Relaxed structures from a DFT study of these cases:
- Ir (Fm-3m)
- pseudomorphic Ir on Zn(0001)

They can include metastable forms and reference structures, such as a clean host or a free molecule. Learned potentials proposed many of the starting structures, and made any amorphous part.

Whole layers (IrZn8), relaxed in r2SCAN+rVV10 with the first 2 atoms held:
9
Lattice="2.5944 0 0 1.2972 2.2468 0 0 0 39.1" pbc="T T F"
Zn 0 0 2
Zn 2.594 1.498 4.44
Zn 2.594 0.001 6.818
Zn 2.594 1.501 9.23
Zn 2.594 0.004 11.713
Zn 2.594 1.504 14.223
Zn 2.594 0.007 16.666
Zn 2.594 1.505 18.996
Ir 2.594 0.007 21.139

Whole layers (IrZn8), relaxed in r2SCAN+rVV10 with the first 2 atoms held:
9
Lattice="2.5944 0 0 1.2972 2.2468 0 0 0 39.1" pbc="T T F"
Zn 0 0 2
Zn 2.594 1.498 4.44
Zn 0 0 6.819
Zn 2.594 1.498 9.228
Zn 2.594 0.001 11.709
Zn 2.594 1.502 14.215
Zn 2.594 0.005 16.652
Zn 2.594 1.504 18.976
Ir 1.297 0.755 21.119

Whole layers (IrZn8), relaxed in PBEsol with the first 2 atoms held:
9
Lattice="2.5966 0 0 1.2983 2.2487 0 0 0 39.1332" pbc="T T F"
Zn 0 0 2.002
Zn 2.597 1.499 4.444
Zn 0 0 6.824
Zn 2.597 1.499 9.236
Zn 0 0 11.706
Zn 2.597 1.5 14.196
Zn 2.597 0.001 16.636
Zn 2.597 1.501 18.971
Ir 1.298 0.751 21.12

Whole layers (IrZn8), relaxed in rev-vdW-DF2 with the first 2 atoms held:
9
Lattice="2.6269 0 0 1.3135 2.275 0 0 0 39.5899" pbc="T T F"
Zn 0 0 2.025
Zn 2.627 1.517 4.496
Zn 0 0 6.956
Zn 2.627 1.517 9.457
Zn 2.627 0.001 12.001
Zn 2.627 1.518 14.579
Zn 2.627 0.001 17.111
Zn 2.627 1.517 19.509
Ir 1.313 0.759 21.674

Whole layers (IrZn8), relaxed in RPBE with the first 2 atoms held:
9
Lattice="2.6765 0 0 1.3383 2.3179 0 0 0 40.3375" pbc="T T F"
Zn 0 0 2.063
Zn 2.677 1.545 4.581
Zn 1.338 2.317 7.089
Zn 2.677 1.545 9.641
Zn 0 0 12.242
Zn 2.677 1.545 14.88
Zn 2.677 0.001 17.458
Zn 2.677 1.546 19.899
Ir 1.338 0.773 22.061

Whole layers (Ir2Zn8, net moment 0.3 μB), relaxed in r2SCAN+rVV10 with the first 2 atoms held:
10
Lattice="2.5944 0 0 1.2972 2.2468 0 0 0 39.1" pbc="T T F"
Zn 0 0 2
Zn 2.594 1.498 4.44
Zn 2.594 0.001 6.826
Zn 2.594 1.499 9.25
Zn 2.594 0.002 11.732
Zn 2.594 1.501 14.214
Zn 2.594 0.004 16.632
Zn 2.594 1.503 18.991
Ir 1.297 0.755 21.225
Ir 2.594 1.504 23.458

Whole layers (Ir2Zn8), relaxed in r2SCAN+rVV10 with the first 2 atoms held:
10
Lattice="2.5944 0 0 1.2972 2.2468 0 0 0 39.1" pbc="T T F"
Zn 0 0 2
Zn 2.594 1.498 4.44
Zn 1.297 2.244 6.825
Zn 2.594 1.493 9.248
Zn 1.297 2.24 11.731
Zn 2.594 1.488 14.217
Zn 1.297 2.235 16.639
Zn 2.594 1.483 18.995
Ir 1.297 0.732 21.229
Ir 1.297 2.23 23.454

Whole layers (Ir2Zn8), relaxed in PBEsol with the first 2 atoms held:
10
Lattice="2.5966 0 0 1.2983 2.2487 0 0 0 39.1332" pbc="T T F"
Zn 0 0 2.002
Zn 2.597 1.499 4.444
Zn 1.298 2.245 6.829
Zn 2.597 1.492 9.251
Zn 1.298 2.239 11.722
Zn 2.597 1.486 14.196
Zn 1.298 2.232 16.62
Zn 2.597 1.479 18.984
Ir 1.298 0.728 21.22
Ir 1.298 2.227 23.439

Whole layers (Ir2Zn8), relaxed in rev-vdW-DF2 with the first 2 atoms held:
10
Lattice="2.6269 0 0 1.3135 2.275 0 0 0 39.5899" pbc="T T F"
Zn 0 0 2.025
Zn 2.627 1.517 4.496
Zn 1.313 2.273 6.964
Zn 2.627 1.514 9.482
Zn 1.313 2.27 12.031
Zn 2.627 1.51 14.604
Zn 1.313 2.267 17.127
Zn 2.627 1.508 19.569
Ir 1.313 0.75 21.827
Ir 1.313 2.267 24.06

Whole layers (Ir2Zn8), relaxed in RPBE with the first 2 atoms held:
10
Lattice="2.6765 0 0 1.3383 2.3179 0 0 0 40.3375" pbc="T T F"
Zn 0 0 2.063
Zn 2.677 1.545 4.581
Zn 1.338 2.316 7.097
Zn 2.676 1.541 9.664
Zn 1.337 2.311 12.268
Zn 2.674 1.536 14.899
Zn 1.335 2.306 17.474
Zn 2.672 1.53 19.961
Ir 1.333 0.757 22.225
Ir 1.333 2.302 24.453

Whole layers (Ir3Zn8), relaxed in r2SCAN+rVV10 with the first 2 atoms held:
11
Lattice="2.5944 0 0 1.2972 2.2468 0 0 0 39.1" pbc="T T F"
Zn 0 0 2
Zn 2.594 1.498 4.44
Zn 1.297 2.246 6.826
Zn 2.594 1.496 9.245
Zn 1.297 2.244 11.723
Zn 2.594 1.495 14.227
Zn 1.297 2.246 16.68
Zn 2.594 1.501 19.058
Ir 1.297 0.753 21.264
Ir 2.594 0.005 23.537
Ir 1.297 0.755 25.794

Whole layers (Ir3Zn8), relaxed in r2SCAN+rVV10 with the first 2 atoms held:
11
Lattice="2.5944 0 0 1.2972 2.2468 0 0 0 39.1" pbc="T T F"
Zn 0 0 2
Zn 2.594 1.498 4.44
Zn 1.297 2.244 6.828
Zn 2.594 1.493 9.251
Zn 1.297 2.239 11.728
Zn 2.594 1.488 14.223
Zn 1.297 2.234 16.67
Zn 2.594 1.483 19.053
Ir 1.297 0.734 21.255
Ir 1.297 2.231 23.52
Ir 2.594 1.482 25.752

Whole layers (Ir3Zn8), relaxed in PBEsol with the first 2 atoms held:
11
Lattice="2.5966 0 0 1.2983 2.2487 0 0 0 39.1332" pbc="T T F"
Zn 0 0 2.002
Zn 2.597 1.499 4.444
Zn 2.597 0.003 6.836
Zn 2.597 1.505 9.262
Zn 2.597 0.009 11.729
Zn 2.597 1.511 14.212
Zn 2.597 0.013 16.664
Zn 2.597 1.512 19.059
Ir 1.298 0.761 21.267
Ir 2.597 0.012 23.522
Ir 2.597 1.511 25.749

Whole layers (Ir3Zn8), relaxed in rev-vdW-DF2 with the first 2 atoms held:
11
Lattice="2.6269 0 0 1.3135 2.275 0 0 0 39.5899" pbc="T T F"
Zn 0 0 2.025
Zn 2.627 1.517 4.496
Zn 2.627 0.001 6.969
Zn 2.627 1.52 9.491
Zn 2.627 0.005 12.031
Zn 2.627 1.524 14.603
Zn 2.627 0.011 17.154
Zn 2.627 1.536 19.634
Ir 1.313 0.78 21.862
Ir 2.627 0.022 24.13
Ir 2.627 1.539 26.367

Whole layers (Ir3Zn8), relaxed in RPBE with the first 2 atoms held:
11
Lattice="2.6765 0 0 1.3383 2.3179 0 0 0 40.3375" pbc="T T F"
Zn 0 0 2.063
Zn 2.677 1.545 4.581
Zn 2.673 0.004 7.104
Zn 2.67 1.552 9.678
Zn 2.667 0.011 12.273
Zn 2.663 1.562 14.904
Zn 2.659 0.022 17.508
Zn 2.653 1.58 20.044
Ir 1.313 0.811 22.28
Ir 2.651 0.039 24.541
Ir 2.651 1.584 26.773

Whole layers (IrZn8), relaxed in r2SCAN+rVV10 with the first 2 atoms held:
9
Lattice="2.5944 0 0 1.2972 2.2468 0 0 0 39.1" pbc="T T F"
Zn 0 0 2
Zn 2.594 1.498 4.44
Zn 2.594 0.001 6.827
Zn 2.594 1.499 9.265
Zn 2.594 0.002 11.77
Zn 2.594 1.5 14.225
Zn 2.594 0.003 16.553
Ir 2.594 1.501 18.75
Zn 2.594 0.003 21.006

Whole layers (IrZn8), relaxed in r2SCAN+rVV10 with the first 2 atoms held:
9
Lattice="2.5944 0 0 1.2972 2.2468 0 0 0 39.1" pbc="T T F"
Zn 0 0 2
Zn 2.594 1.498 4.44
Zn 0 0 6.827
Zn 2.594 1.498 9.265
Zn 2.594 0.001 11.768
Zn 2.594 1.5 14.224
Zn 2.594 0.003 16.555
Ir 2.594 1.501 18.746
Zn 1.297 0.752 20.994

Whole layers (IrZn8), relaxed in PBEsol with the first 2 atoms held:
9
Lattice="2.5966 0 0 1.2983 2.2487 0 0 0 39.1332" pbc="T T F"
Zn 0 0 2.002
Zn 2.597 1.499 4.444
Zn 0 0 6.832
Zn 2.597 1.499 9.267
Zn 0 0 11.76
Zn 2.597 1.5 14.216
Zn 2.597 0.001 16.556
Ir 2.597 1.5 18.76
Zn 2.597 0 21.017

Whole layers (IrZn8), relaxed in rev-vdW-DF2 with the first 2 atoms held:
9
Lattice="2.6269 0 0 1.3135 2.275 0 0 0 39.5899" pbc="T T F"
Zn 0 0 2.025
Zn 2.627 1.517 4.496
Zn 0.001 0.001 6.95
Zn 2.628 1.519 9.452
Zn 0.002 0.004 12.033
Zn 2.63 1.522 14.563
Zn 0.004 0.007 16.957
Ir 2.631 1.524 19.177
Zn 0.004 0.007 21.459

Whole layers (IrZn8), relaxed in RPBE with the first 2 atoms held:
9
Lattice="2.6765 0 0 1.3383 2.3179 0 0 0 40.3375" pbc="T T F"
Zn 0 0 2.063
Zn 2.677 1.545 4.581
Zn 2.676 0.001 7.088
Zn 2.676 1.548 9.643
Zn 2.675 0.004 12.288
Zn 2.675 1.551 14.865
Zn 2.675 0.006 17.297
Ir 2.675 1.552 19.516
Zn 2.675 0.007 21.801
